Relaxed structures: I-42d AgInSe2(110) on Pnma Ca2SiO4(100)

2 cells of AgInSe2(110) on 3 of Ca2SiO4(100), with [1-10] along [01-1]; the film is strained by +4.5% and −3.8% in the plane and −0.9% along its normal. The learned potential PET-MAD placed the film on the substrate, for up to three pairs of terminations. DFT then relaxed up to 6 Å on each side of the interface, with the rest of the substrate held and the rest of the film rigid, and the same atoms of each slab alone.

The interface (22 Ag, 48 Ca, 22 In, 96 O, 44 Se and 24 Si atoms), relaxed in r2SCAN+rVV10:
256
Lattice="5.0723 6.7451 0 -10.1446 6.7451 0 0 0 60.48" pbc="T T F"
Ca -2.782 5.062 7.76
Ca 2.29 5.062 7.76
Ca -2.782 11.807 7.76
O -3.54 3.062 8.12
O 1.532 3.062 8.12
O -8.616 7.059 8.118
O -3.544 7.059 8.118
O 1.528 7.059 8.118
O -3.54 9.807 8.12
Si -8.037 8.432 8.817
Si -2.964 8.432 8.817
Si 2.108 8.432 8.817
O -1.367 1.685 9.018
O -6.439 8.431 9.018
O -1.367 8.431 9.018
O -6.552 5.06 9.453
O -1.479 5.06 9.453
O 3.593 5.06 9.453
Ca -0.057 0.055 9.889
Ca -0.056 3.319 9.886
Ca -5.129 6.8 9.889
Ca -0.057 6.8 9.889
Ca -5.128 10.064 9.886
Ca -0.056 10.064 9.886
O -8.737 8.431 10.332
O -3.665 8.431 10.332
O 1.408 8.431 10.332
O -3.797 5.059 10.847
O 1.275 5.059 10.847
O -3.797 11.804 10.847
Si -7.254 5.059 10.975
Si -2.182 5.059 10.975
Si 2.891 5.059 10.975
O -1.531 3.753 11.708
O -6.604 6.364 11.71
O -1.532 6.364 11.71
O 3.541 6.364 11.71
O -6.603 10.498 11.708
O -1.531 10.498 11.708
Ca -2.501 1.687 12.279
Ca -7.573 8.432 12.279
Ca -2.501 8.432 12.279
Ca -5.019 5.059 12.977
Ca 0.053 5.059 12.977
Ca -5.019 11.804 12.977
O -4.044 3 13.607
O 1.028 3 13.607
O -9.117 7.117 13.607
O -4.044 7.117 13.607
O 1.028 7.117 13.607
O -4.044 9.745 13.607
Si 0.366 1.686 14.346
Si -4.707 8.431 14.346
Si 0.366 8.431 14.346
O -1.26 1.686 14.388
O -6.332 8.431 14.388
O -1.26 8.431 14.388
O -6.099 5.059 14.99
O -1.026 5.059 14.99
O -6.099 11.804 14.99
Ca -2.536 3.373 15.427
Ca 2.536 3.373 15.427
Ca -7.609 6.745 15.427
Ca -2.536 6.745 15.427
Ca 2.536 6.745 15.427
Ca -2.536 10.118 15.427
O 1.026 1.686 15.865
O -4.046 8.431 15.865
O 1.026 8.431 15.865
Si -5.438 5.059 16.509
O -3.812 5.059 16.466
Si -0.366 5.059 16.509
O 1.26 5.059 16.466
Si -5.438 11.804 16.509
O -3.812 11.804 16.466
O -1.028 3.745 17.248
O -6.1 6.373 17.248
O -1.028 6.373 17.248
O 4.044 6.373 17.248
O -6.1 10.49 17.248
O -1.028 10.49 17.248
Ca -0.053 1.686 17.878
Ca -5.126 8.431 17.878
Ca -0.053 8.431 17.878
Ca -2.59 5.059 18.564
Ca 2.483 5.059 18.564
Ca -2.59 11.804 18.564
O -3.564 3 19.194
O 1.508 3 19.194
O -8.636 7.117 19.194
O -3.564 7.117 19.194
O 1.508 7.117 19.194
O -3.564 9.745 19.194
Si -7.974 8.431 19.933
Si -2.902 8.431 19.933
Si 2.17 8.431 19.933
O -1.276 1.686 19.975
O -6.348 8.431 19.975
O -1.276 8.431 19.975
O -6.582 5.059 20.577
O -1.51 5.059 20.577
O 3.563 5.059 20.577
Ca 0 0 21.014
Ca -5.072 3.373 21.014
Ca 0 3.373 21.014
Ca -5.072 6.745 21.014
Ca 0 6.745 21.014
Ca -5.072 10.118 21.014
O -8.635 8.431 21.451
O -3.563 8.431 21.451
O 1.51 8.431 21.451
Si -7.243 5.059 22.095
O -3.796 5.059 22.053
Si -2.17 5.059 22.095
O 1.276 5.059 22.053
Si 2.902 5.059 22.095
O -3.796 11.804 22.053
O -1.508 3.745 22.834
O -6.581 6.373 22.834
O -1.508 6.373 22.834
O 3.564 6.373 22.834
O -6.581 10.49 22.834
O -1.508 10.49 22.834
Ca -2.483 1.686 23.464
Ca -7.555 8.431 23.464
Ca -2.483 8.431 23.464
Ca -4.988 5.03 24.122
Ca -5.042 11.823 24.148
Ca 0.082 5.067 24.166
O -4.087 7.13 24.725
O -4.045 2.979 24.806
O 1.039 3.007 24.77
O -9.136 7.14 24.772
O 1.049 7.121 24.799
O -4.073 9.743 24.758
Si 0.375 1.717 25.528
O -6.367 8.435 25.536
Si -4.748 8.426 25.479
Si 0.37 8.411 25.537
O -1.245 1.71 25.586
O -1.262 8.411 25.581
O -6.237 4.998 26.007
O -1.159 5.039 26.065
O -5.996 11.843 26.213
Ca -7.651 6.733 26.49
Ca -2.604 6.713 26.533
Ca -2.597 10.072 26.521
Ca -2.542 3.346 26.63
Ca 2.564 3.445 26.59
Ca 2.608 6.769 26.694
O 1.066 1.71 27.047
O -4.099 8.407 27.004
O 0.988 8.421 27.087
O 1.214 5.135 27.229
O -3.854 5.026 27.295
Si -5.433 5.052 27.442
Si -0.357 5.08 27.497
O -3.743 11.769 27.736
Si -5.418 11.808 27.77
O -6.065 6.362 28.186
O -1.086 6.344 28.323
O -0.984 10.519 28.303
O -0.831 3.768 28.37
O 4.23 6.468 28.416
O -6.039 10.431 28.368
Ca -5.335 8.422 28.905
Ca -0.235 8.381 28.962
Ca 0.007 1.65 29.051
In -2.462 11.658 29.507
In -1.245 5.085 30.333
Se -3.027 9.294 30.368
Se 1.079 6.139 30.599
Se -7.482 7.072 30.821
Se -2.062 2.705 31.027
Ag 0.658 8.164 32.04
Se -3.1 6.201 32.316
Ag -9.343 6.362 32.257
Ag -5.732 6.013 32.647
Se 1.611 2.996 32.97
In -2.978 8.721 32.962
Se -0.686 10.011 33.117
Ag 1.248 5.582 33.157
In -0.829 2.138 33.325
Se 3.816 6.368 33.576
Ag -2.301 6.043 34.804
Se -4.487 9.724 34.864
Se -6.917 6.487 35.036
In -7.078 9.098 35.018
Se -2.023 3.412 35.233
In 0.685 9.166 35.179
Ag -4.303 12.396 35.152
Se 0.315 6.608 35.319
Ag -0.656 2.433 37.219
Se 1.866 3.163 37.219
Ag -3.192 9.178 37.219
Se -0.67 9.908 37.219
In -5.758 5.751 37.266
In 1.851 5.751 37.266
Se -3.265 6.543 37.262
Se 4.344 6.543 37.262
Se -1.937 3.161 39.411
In -1.952 5.748 39.365
Se -7.069 6.546 39.369
Se 0.539 6.546 39.369
Ag -6.997 9.183 39.407
Ag 0.612 9.183 39.407
Se -4.473 9.906 39.411
In -4.489 12.493 39.365
Ag -5.728 5.806 41.512
Ag 1.88 5.806 41.512
Se -3.206 6.536 41.512
Se 4.402 6.536 41.512
In -0.685 2.378 41.559
Se 1.808 3.17 41.554
In -3.221 9.123 41.559
Se -0.729 9.915 41.554
Se -1.997 3.173 43.661
Ag -1.924 5.81 43.699
Se -7.009 6.534 43.703
Se 0.599 6.534 43.703
In -7.025 9.121 43.657
In 0.584 9.121 43.657
Se -4.533 9.919 43.661
Ag -4.461 12.556 43.699
Ag -0.656 2.433 45.804
Se 1.866 3.163 45.804
Se -3.265 6.543 45.847
Se 4.344 6.543 45.847
Ag -3.192 9.178 45.804
Se -0.67 9.908 45.804
In -5.758 5.751 45.851
In 1.851 5.751 45.851
Se -1.895 3.157 47.993
In -1.985 5.739 47.953
Se -7.094 6.557 47.96
Se 0.514 6.557 47.96
Ag -6.964 9.212 47.996
Ag 0.644 9.212 47.996
Se -4.431 9.902 47.993
In -4.521 12.484 47.953
Se -3.365 6.546 50.016
Se 4.243 6.546 50.016
In -0.573 2.382 50.131
Se 1.853 3.347 50.108
In -3.109 9.127 50.131
Se -0.684 10.092 50.108
Ag -6.089 6.043 50.358
Ag 1.52 6.043 50.358
Ag -1.443 5.78 51.554
In -6.626 8.78 51.578
In 0.983 8.78 51.578
Ag -3.979 12.525 51.554
Se -1.879 3.185 52.201
Se -4.415 9.93 52.201
Se -6.969 6.6 52.747
Se 0.64 6.6 52.747

The strained slab of I-42d AgInSe2(110) alone (22 Ag, 22 In and 44 Se atoms), relaxed in r2SCAN+rVV10:
88
Lattice="5.0723 6.7451 0 -10.1446 6.7451 0 0 0 35.84" pbc="T T F"
Se -7.117 6.547 6.713
Se 0.491 6.547 6.713
Se -1.864 3.085 7.249
Se -4.4 9.83 7.248
In -1.504 5.564 7.819
In -4.04 12.309 7.818
Ag -6.707 8.775 7.913
Ag 0.901 8.775 7.913
Ag -6.099 5.963 9.016
Ag 1.509 5.963 9.016
In -0.675 2.256 9.396
Se 1.744 3.274 9.437
Se -3.377 6.415 9.362
Se 4.232 6.415 9.362
In -3.211 9.001 9.396
Se -0.793 10.019 9.437
Se -1.983 3.169 11.475
Ag -1.894 5.825 11.504
Se -6.985 6.563 11.474
Se 0.624 6.563 11.474
In -7.015 9.163 11.47
In 0.594 9.163 11.47
Se -4.519 9.915 11.475
Ag -4.43 12.571 11.504
Ag -0.659 2.44 13.611
Se 1.864 3.17 13.611
Ag -3.195 9.185 13.611
Se -0.673 9.915 13.611
In -5.76 5.758 13.657
In 1.848 5.758 13.657
Se 4.341 6.55 13.653
Se -3.267 6.55 13.653
Se -1.94 3.168 15.802
In -1.955 5.755 15.756
Se -7.072 6.553 15.76
Se 0.536 6.553 15.76
Ag -7 9.19 15.798
Ag 0.609 9.19 15.798
Se -4.476 9.913 15.802
In -4.491 12.501 15.756
In -0.688 2.385 17.95
Se 1.805 3.177 17.946
Ag -5.731 5.813 17.903
Ag 1.877 5.813 17.903
Se -3.209 6.543 17.903
Se 4.4 6.543 17.903
In -3.224 9.13 17.95
Se -0.731 9.923 17.946
In -7.027 9.128 20.049
In 0.581 9.128 20.049
Se -2 3.18 20.053
Ag -1.927 5.817 20.09
Se -7.012 6.541 20.095
Se 0.596 6.541 20.095
Se -4.536 9.926 20.053
Ag -4.463 12.563 20.09
Ag -0.659 2.44 22.195
Se 1.864 3.17 22.196
In -5.76 5.758 22.242
In 1.848 5.758 22.242
Se -3.267 6.55 22.238
Se 4.341 6.55 22.238
Ag -3.195 9.185 22.195
Se -0.673 9.915 22.196
In -1.987 5.746 24.345
In -4.524 12.491 24.345
Se -1.898 3.164 24.384
Se -7.097 6.564 24.351
Se 0.512 6.564 24.351
Ag -6.967 9.219 24.387
Ag 0.641 9.219 24.387
Se -4.434 9.909 24.384
Se -3.368 6.553 26.408
Se 4.24 6.553 26.408
In -0.576 2.389 26.523
Se 1.85 3.354 26.499
In -3.112 9.134 26.523
Se -0.687 10.099 26.499
Ag -6.092 6.05 26.749
Ag 1.517 6.05 26.749
Ag -1.446 5.787 27.945
Ag -3.982 12.533 27.945
In -6.629 8.787 27.969
In 0.98 8.787 27.969
Se -1.882 3.192 28.592
Se -4.418 9.938 28.592
Se -6.971 6.607 29.138
Se 0.637 6.607 29.138
